Relaxed crystal structures

CoAu2Mo2Te5 (R-3m), relaxed in r2SCAN+rVV10:
{"group": "R-3m", "cell": {"a": 3.947, "c": 54.171}, "sites": [["Co", "3a", 0, 0, 0], ["Au", "6c", 0, 0, 0.1344], ["Mo", "6c", 0, 0, 0.3149], ["Te", "3b", 0, 0, 0.5], ["Te", "6c", 0, 0, 0.0481], ["Te", "6c", 0, 0, 0.2268]]}

CoAu2Mo2Te5 (R-3m), relaxed in r2SCAN+rVV10:
{"group": "R-3m", "cell": {"a": 3.557, "c": 129.427}, "sites": [["Co", "6c", 0, 0, 0.1623], ["Au", "6c", 0, 0, 0.0207], ["Au", "6c", 0, 0, 0.3264], ["Mo", "6c", 0, 0, 0.1092], ["Mo", "6c", 0, 0, 0.3881], ["Te", "6c", 0, 0, 0.0411], ["Te", "6c", 0, 0, 0.0686], ["Te", "6c", 0, 0, 0.1826], ["Te", "6c", 0, 0, 0.4288], ["Te", "6c", 0, 0, 0.4564]]}

CoAu2Mo2Te5 (P21/m), relaxed in r2SCAN+rVV10:
{"group": "P2_1/m", "cell": {"a": 6.117, "b": 3.576, "c": 84.614, "beta": 90.08}, "sites": [["Au", "2e", 0.1273, 0.75, 0.0091], ["Au", "2e", 0.6228, 0.75, 0.0095], ["Au", "2e", 0.372, 0.25, 0.0282], ["Au", "2e", 0.8785, 0.25, 0.0278], ["Au", "2e", 0.1267, 0.75, 0.0468], ["Au", "2e", 0.6246, 0.75, 0.0462], ["Au", "2e", 0.3794, 0.25, 0.0651], ["Au", "2e", 0.8686, 0.25, 0.0644], ["Te", "2e", 0.4094, 0.25, 0.0975], ["Te", "2e", 0.9156, 0.75, 0.0907], ["Co", "2e", 0.0238, 0.25, 0.1112], ["Co", "2e", 0.6296, 0.75, 0.1109], ["Co", "2e", 0.3505, 0.25, 0.1269], ["Co", "2e", 0.9712, 0.75, 0.1275], ["Te", "2e", 0.0714, 0.25, 0.1476], ["Te", "2e", 0.5831, 0.75, 0.1399], ["Te", "2e", 0.413, 0.25, 0.1861], ["Te", "2e", 0.91, 0.75, 0.1862], ["Mo", "2e", 0.0784, 0.25, 0.2072], ["Mo", "2e", 0.5768, 0.75, 0.2074], ["Te", "2e", 0.4118, 0.25, 0.2285], ["Te", "2e", 0.9128, 0.75, 0.2284], ["Te", "2e", 0.0776, 0.25, 0.2698], ["Te", "2e", 0.5777, 0.75, 0.2697], ["Mo", "2e", 0.4123, 0.25, 0.2909], ["Mo", "2e", 0.9124, 0.75, 0.2909], ["Te", "2e", 0.0785, 0.25, 0.3121], ["Te", "2e", 0.5784, 0.75, 0.3121], ["Te", "2e", 0.4148, 0.25, 0.3534], ["Te", "2e", 0.9148, 0.75, 0.3534], ["Mo", "2e", 0.0809, 0.25, 0.3745], ["Mo", "2e", 0.5809, 0.75, 0.3745], ["Te", "2e", 0.4156, 0.25, 0.3957], ["Te", "2e", 0.9156, 0.75, 0.3957], ["Te", "2e", 0.0811, 0.25, 0.437], ["Te", "2e", 0.5811, 0.75, 0.437], ["Mo", "2e", 0.4158, 0.25, 0.4582], ["Mo", "2e", 0.9158, 0.75, 0.4582], ["Te", "2e", 0.0819, 0.25, 0.4793], ["Te", "2e", 0.5819, 0.75, 0.4793]]}

CoAu2Mo2Te5 (P21/m), relaxed in r2SCAN+rVV10:
{"group": "P2_1/m", "cell": {"a": 6.194, "b": 3.584, "c": 83.076, "beta": 89.62}, "sites": [["Au", "2e", 0.1254, 0.75, 0.0092], ["Au", "2e", 0.6231, 0.75, 0.0097], ["Au", "2e", 0.3668, 0.25, 0.0279], ["Au", "2e", 0.878, 0.25, 0.0281], ["Au", "2e", 0.1182, 0.75, 0.0475], ["Au", "2e", 0.6225, 0.75, 0.0462], ["Au", "2e", 0.3693, 0.25, 0.065], ["Au", "2e", 0.8643, 0.25, 0.066], ["Co", "2e", 0.1189, 0.25, 0.0895], ["Co", "2e", 0.6119, 0.75, 0.0804], ["Te", "2e", 0.4658, 0.25, 0.1034], ["Te", "2e", 0.9415, 0.75, 0.1042], ["Co", "2e", 0.1228, 0.25, 0.1218], ["Co", "2e", 0.6147, 0.75, 0.1222], ["Te", "2e", 0.7855, 0.25, 0.139], ["Te", "2e", 0.2806, 0.75, 0.139], ["Te", "2e", 0.4451, 0.25, 0.1816], ["Te", "2e", 0.9447, 0.75, 0.1816], ["Mo", "2e", 0.1096, 0.25, 0.203], ["Mo", "2e", 0.6094, 0.75, 0.203], ["Te", "2e", 0.4411, 0.25, 0.2244], ["Te", "2e", 0.9411, 0.75, 0.2244], ["Te", "2e", 0.1036, 0.25, 0.2664], ["Te", "2e", 0.6036, 0.75, 0.2664], ["Mo", "2e", 0.4352, 0.25, 0.2878], ["Mo", "2e", 0.9352, 0.75, 0.2878], ["Te", "2e", 0.0998, 0.25, 0.3093], ["Te", "2e", 0.5998, 0.75, 0.3093], ["Te", "2e", 0.4295, 0.25, 0.3513], ["Te", "2e", 0.9295, 0.75, 0.3513], ["Mo", "2e", 0.0941, 0.25, 0.3727], ["Mo", "2e", 0.5941, 0.75, 0.3727], ["Te", "2e", 0.4257, 0.25, 0.3941], ["Te", "2e", 0.9257, 0.75, 0.3941], ["Te", "2e", 0.0889, 0.25, 0.4361], ["Te", "2e", 0.5889, 0.75, 0.4361], ["Mo", "2e", 0.4205, 0.25, 0.4576], ["Mo", "2e", 0.9205, 0.75, 0.4576], ["Te", "2e", 0.0851, 0.25, 0.479], ["Te", "2e", 0.5851, 0.75, 0.479]]}

CoAu2Mo2Te5 (P21/m), relaxed in r2SCAN+rVV10:
{"group": "P2_1/m", "cell": {"a": 6.491, "b": 3.658, "c": 19.351, "beta": 100.14}, "sites": [["Co", "2e", 0.0634, 0.25, 0.0331], ["Te", "2e", 0.4571, 0.25, 0.0774], ["Te", "2e", -0.0509, 0.75, 0.1062], ["Mo", "2e", 0.2453, 0.25, 0.1842], ["Mo", "2e", 0.6043, 0.75, 0.1788], ["Te", "2e", 0.8862, 0.25, 0.255], ["Te", "2e", 0.3839, 0.75, 0.2824], ["Au", "2e", 0.9685, 0.25, 0.3989], ["Au", "2e", 0.3065, 0.75, 0.4193], ["Te", "2e", 0.264, 0.25, 0.534]]}

CoAu2Mo2Te5 (P21/m), relaxed in r2SCAN+rVV10:
{"group": "P2_1/m", "cell": {"a": 6.247, "b": 3.627, "c": 81.198, "beta": 89.94}, "sites": [["Au", "2e", 0.1219, 0.75, 0.0099], ["Au", "2e", 0.6287, 0.75, 0.0091], ["Mo", "2e", 0.3809, 0.25, 0.0272], ["Au", "2e", 0.8709, 0.25, 0.0288], ["Au", "2e", 0.1308, 0.75, 0.0463], ["Au", "2e", 0.6214, 0.75, 0.0473], ["Au", "2e", 0.3627, 0.25, 0.0656], ["Mo", "2e", 0.8821, 0.25, 0.0658], ["Au", "2e", 0.1065, 0.75, 0.0848], ["Au", "2e", 0.6254, 0.75, 0.083], ["Te", "2e", 0.0844, 0.25, 0.1143], ["Te", "2e", 0.5812, 0.75, 0.1158], ["Co", "2e", 0.4112, 0.25, 0.1322], ["Co", "2e", 0.9162, 0.75, 0.1323], ["Te", "2e", 0.7485, 0.25, 0.1493], ["Te", "2e", 0.247, 0.75, 0.1495], ["Te", "2e", 0.0829, 0.25, 0.1873], ["Te", "2e", 0.5834, 0.75, 0.1872], ["Co", "2e", 0.4172, 0.25, 0.2042], ["Co", "2e", 0.9167, 0.75, 0.2043], ["Te", "2e", 0.7505, 0.25, 0.2216], ["Te", "2e", 0.2509, 0.75, 0.2216], ["Te", "2e", 0.0858, 0.25, 0.2625], ["Te", "2e", 0.5857, 0.75, 0.2625], ["Mo", "2e", 0.4192, 0.25, 0.2842], ["Mo", "2e", 0.9192, 0.75, 0.2842], ["Te", "2e", 0.0851, 0.25, 0.306], ["Te", "2e", 0.5852, 0.75, 0.306], ["Te", "2e", 0.4191, 0.25, 0.3487], ["Te", "2e", 0.9191, 0.75, 0.3487], ["Mo", "2e", 0.085, 0.25, 0.3705], ["Mo", "2e", 0.585, 0.75, 0.3705], ["Te", "2e", 0.4185, 0.25, 0.3923], ["Te", "2e", 0.9185, 0.75, 0.3923], ["Te", "2e", 0.0835, 0.25, 0.4351], ["Te", "2e", 0.5835, 0.75, 0.4351], ["Mo", "2e", 0.417, 0.25, 0.4568], ["Mo", "2e", 0.917, 0.75, 0.4568], ["Te", "2e", 0.083, 0.25, 0.4786], ["Te", "2e", 0.583, 0.75, 0.4786]]}

CoAu2Mo2Te5 (P-1), relaxed in r2SCAN+rVV10:
{"group": "P-1", "cell": {"a": 6.968, "b": 8.341, "c": 17.696, "alpha": 83.4, "beta": 90.93, "gamma": 73.32}, "sites": [["Co", "2i", 0.0185, 0.3408, 0.1949], ["Co", "2i", -0.0196, 0.2078, 0.8044], ["Au", "2i", 0.089, 0.8939, 0.8697], ["Au", "2i", 0.1321, 0.024, 0.2645], ["Au", "2i", 0.3703, 0.1489, 0.5104], ["Au", "2i", 0.3733, 0.6591, 0.5069], ["Mo", "2i", 0.0795, 0.5734, 0.0941], ["Mo", "2i", 0.0429, 0.4402, 0.7033], ["Mo", "2i", 0.2547, 0.3596, 0.8337], ["Mo", "2i", 0.2918, 0.4964, 0.2238], ["Te", "2i", 0.157, 0.9428, 0.5563], ["Te", "2i", 0.171, 0.4429, 0.5538], ["Te", "2i", 0.2014, 0.1185, 0.9453], ["Te", "2i", 0.2463, 0.7065, 0.3369], ["Te", "2i", 0.2437, 0.2534, 0.3372], ["Te", "2i", 0.2171, 0.5785, 0.9427], ["Te", "2i", 0.3311, 0.7616, 0.1191], ["Te", "2i", 0.2947, 0.6254, 0.7291], ["Te", "2i", 0.3056, 0.1276, 0.7356], ["Te", "2i", 0.3448, 0.2612, 0.1265]]}
